Relaxed structures: R32 Ni3S2(10-11) on Fd-3m ZnAl2O4(100)

2 cells of Ni3S2(10-11) on 1 of ZnAl2O4(100), with [10-1-2] along [011]; the film is strained by +0.7% and −0.2% in the plane and −0.1% along its normal. The learned potential PET-MAD placed the film on the substrate, for up to three pairs of terminations. DFT then relaxed up to 6 Å on each side of the interface, with the rest of the substrate held and the rest of the film rigid, and the same atoms of each slab alone.

The interface (18 Al, 18 Ni, 36 O, 12 S and 9 Zn atoms), relaxed in r2SCAN+rVV10:
93
Lattice="5.7 0 0 0 5.7 0 0 0 43.2" pbc="T T F"
O 1.256 3.025 6.546
O 4.095 4.468 7.055
Al 5.627 3.745 7.222
Zn 2.728 3.066 7.687
O 5.605 1.133 8.724
Al 4.187 5.597 8.783
O 2.794 1.261 8.867
O 0.087 4.39 8.88
Al 1.339 0.062 9.094
O 2.712 4.457 9.111
Zn 5.699 2.673 9.931
O 4.083 0.008 10.787
O 1.557 0.072 10.898
Al 2.865 1.448 10.913
Al 2.824 4.289 10.949
O 4.112 2.855 11.039
O 1.567 2.847 11.057
Zn 5.629 0.003 11.959
O 2.85 1.587 12.839
O 2.85 4.113 12.839
Al 1.425 2.85 12.954
Al 4.275 2.85 12.954
O 0 1.587 13.068
O 0 4.113 13.068
Zn 2.85 0 13.961
O 1.263 2.85 14.854
O 4.437 2.85 14.854
Al 0 1.425 14.969
Al 0 4.275 14.969
O 1.263 0 15.084
O 4.437 0 15.084
Zn 2.85 2.85 15.977
O 0 1.263 16.87
O 0 4.437 16.87
Al 1.425 0 16.984
Al 4.275 0 16.984
O 2.85 1.263 17.099
O 2.85 4.437 17.099
Zn 0 2.85 17.992
O 1.587 0 18.885
O 4.113 0 18.885
Al 2.85 1.425 19
Al 2.85 4.275 19
O 1.587 2.85 19.114
O 4.113 2.85 19.114
Zn 5.699 5.63 19.999
O 2.856 1.577 20.907
O 2.851 4.118 20.92
O 5.691 1.583 21.034
Al 1.436 2.848 21.015
Al 4.269 2.863 21.005
O 0.011 4.077 21.166
Zn 2.915 5.698 22.084
Al 5.659 1.324 22.822
O 1.272 2.746 22.912
O 4.434 2.771 22.98
O 4.538 5.652 23.07
O 1.26 0.048 23.179
Al 5.678 4.211 23.153
Zn 2.836 2.555 24.092
O 0.424 4.197 24.935
Al 1.465 5.606 24.997
O 2.821 0.98 25.107
S 0.177 1.195 26.612
Ni 0.885 3.309 26.608
S 3.064 3.98 26.567
Ni 3.78 0.448 26.654
Ni 4.448 2.612 27.634
Ni 1.634 5.432 27.64
Ni 5.177 0.418 28.64
S 3.046 1.141 28.645
Ni 2.311 3.246 28.632
S 0.187 3.991 28.621
Ni 3.704 0.399 30.601
S 0.155 1.125 30.642
Ni 0.852 3.253 30.596
S 2.997 3.97 30.636
Ni 4.424 2.559 31.625
Ni 1.574 5.409 31.625
Ni 5.129 0.394 32.646
S 2.985 1.125 32.599
Ni 2.279 3.244 32.646
S 0.135 3.975 32.599
Ni 3.606 0.399 34.573
S 0.082 1.104 34.642
Ni 0.756 3.249 34.573
S 2.932 3.954 34.642
Ni 4.383 2.536 35.667
Ni 1.532 5.386 35.667
Ni 5.022 0.24 36.529
Ni 2.172 3.09 36.529
S 3.002 1.084 36.649
S 0.152 3.934 36.649

The strained slab of R32 Ni3S2(10-11) alone (18 Ni and 12 S atoms), relaxed in r2SCAN+rVV10:
30
Lattice="5.7 0 0 0 5.7 0 0 0 24" pbc="T T F"
S 0.098 1.113 6.957
S 2.949 3.963 6.957
Ni 3.776 0.278 7.095
Ni 0.926 3.128 7.095
Ni 4.419 2.571 7.96
Ni 1.569 5.421 7.96
S 3.007 1.146 8.973
S 0.157 3.996 8.973
Ni 5.186 0.427 9.051
Ni 2.337 3.277 9.052
Ni 3.667 0.427 10.977
S 0.114 1.159 11.026
Ni 0.817 3.277 10.977
S 2.964 4.009 11.026
Ni 4.383 2.594 12.004
Ni 1.533 5.444 12.004
Ni 5.088 0.428 13.025
S 2.944 1.16 12.978
Ni 2.238 3.278 13.025
S 0.094 4.01 12.978
Ni 3.565 0.434 14.952
S 0.041 1.138 15.021
Ni 0.715 3.284 14.952
S 2.891 3.988 15.021
Ni 4.341 2.57 16.046
Ni 1.491 5.42 16.046
Ni 4.981 0.275 16.908
Ni 2.131 3.125 16.908
S 2.96 1.119 17.028
S 0.11 3.968 17.028

The interface (18 Al, 18 Ni, 36 O, 12 S and 9 Zn atoms), relaxed in r2SCAN+rVV10:
93
Lattice="5.7 0 0 0 5.7 0 0 0 43.2" pbc="T T F"
O 1.222 3.282 6.515
O 4.199 5.044 7.006
Al 5.586 4.091 7.095
Zn 2.373 2.898 7.902
Al 4.188 5.674 8.729
O 5.65 1.139 8.809
O 2.756 1.27 8.935
O 0.074 4.367 8.87
O 2.735 4.435 9.096
Al 1.321 0.015 9.155
Zn 5.686 2.701 9.937
O 4.08 0.008 10.799
O 1.575 0.033 10.943
Al 2.866 1.433 10.961
Al 2.852 4.278 10.961
O 1.579 2.838 11.069
O 4.114 2.848 11.061
Zn 5.621 0 11.975
O 2.85 1.587 12.86
O 2.85 4.113 12.86
Al 1.425 2.85 12.974
Al 4.275 2.85 12.974
O 0 1.587 13.089
O 0 4.113 13.089
Zn 2.85 0 13.982
O 1.263 2.85 14.875
O 4.437 2.85 14.875
Al 0 1.425 14.989
Al 0 4.275 14.989
O 1.263 0 15.104
O 4.437 0 15.104
Zn 2.85 2.85 15.997
O 0 1.263 16.89
O 0 4.437 16.89
Al 1.425 0 17.005
Al 4.275 0 17.005
O 2.85 1.263 17.119
O 2.85 4.437 17.119
Zn 0 2.85 18.012
O 1.587 0 18.905
O 4.113 0 18.905
Al 2.85 1.425 19.02
Al 2.85 4.275 19.02
O 1.587 2.85 19.134
O 4.113 2.85 19.134
Zn 5.699 5.631 20.019
O 2.855 1.577 20.927
O 2.85 4.118 20.941
Al 1.435 2.848 21.035
Al 4.268 2.863 21.026
O 5.691 1.583 21.054
O 0.01 4.077 21.186
Zn 2.913 5.698 22.104
Al 5.658 1.324 22.842
O 1.27 2.746 22.932
O 4.434 2.77 23
O 4.536 5.652 23.091
O 1.258 0.048 23.199
Al 5.677 4.211 23.173
Zn 2.834 2.554 24.111
O 0.422 4.197 24.955
Al 1.463 5.606 25.017
O 2.819 0.98 25.128
S 0.174 1.196 26.632
Ni 0.882 3.311 26.629
S 3.062 3.981 26.588
Ni 3.777 0.449 26.676
Ni 4.445 2.613 27.655
Ni 1.631 5.434 27.66
S 0.184 3.992 28.641
Ni 5.174 0.419 28.661
S 3.043 1.143 28.665
Ni 2.308 3.247 28.653
Ni 3.701 0.401 30.622
Ni 0.849 3.255 30.617
S 0.151 1.127 30.662
S 2.994 3.972 30.657
Ni 4.421 2.561 31.646
Ni 1.571 5.411 31.646
S 2.982 1.127 32.62
S 0.132 3.977 32.62
Ni 5.126 0.396 32.666
Ni 2.276 3.246 32.666
Ni 3.603 0.401 34.594
Ni 0.753 3.251 34.594
S 0.079 1.106 34.663
S 2.929 3.956 34.663
Ni 4.379 2.538 35.688
Ni 1.529 5.388 35.688
Ni 5.019 0.242 36.55
Ni 2.169 3.092 36.55
S 2.998 1.086 36.67
S 0.148 3.936 36.67
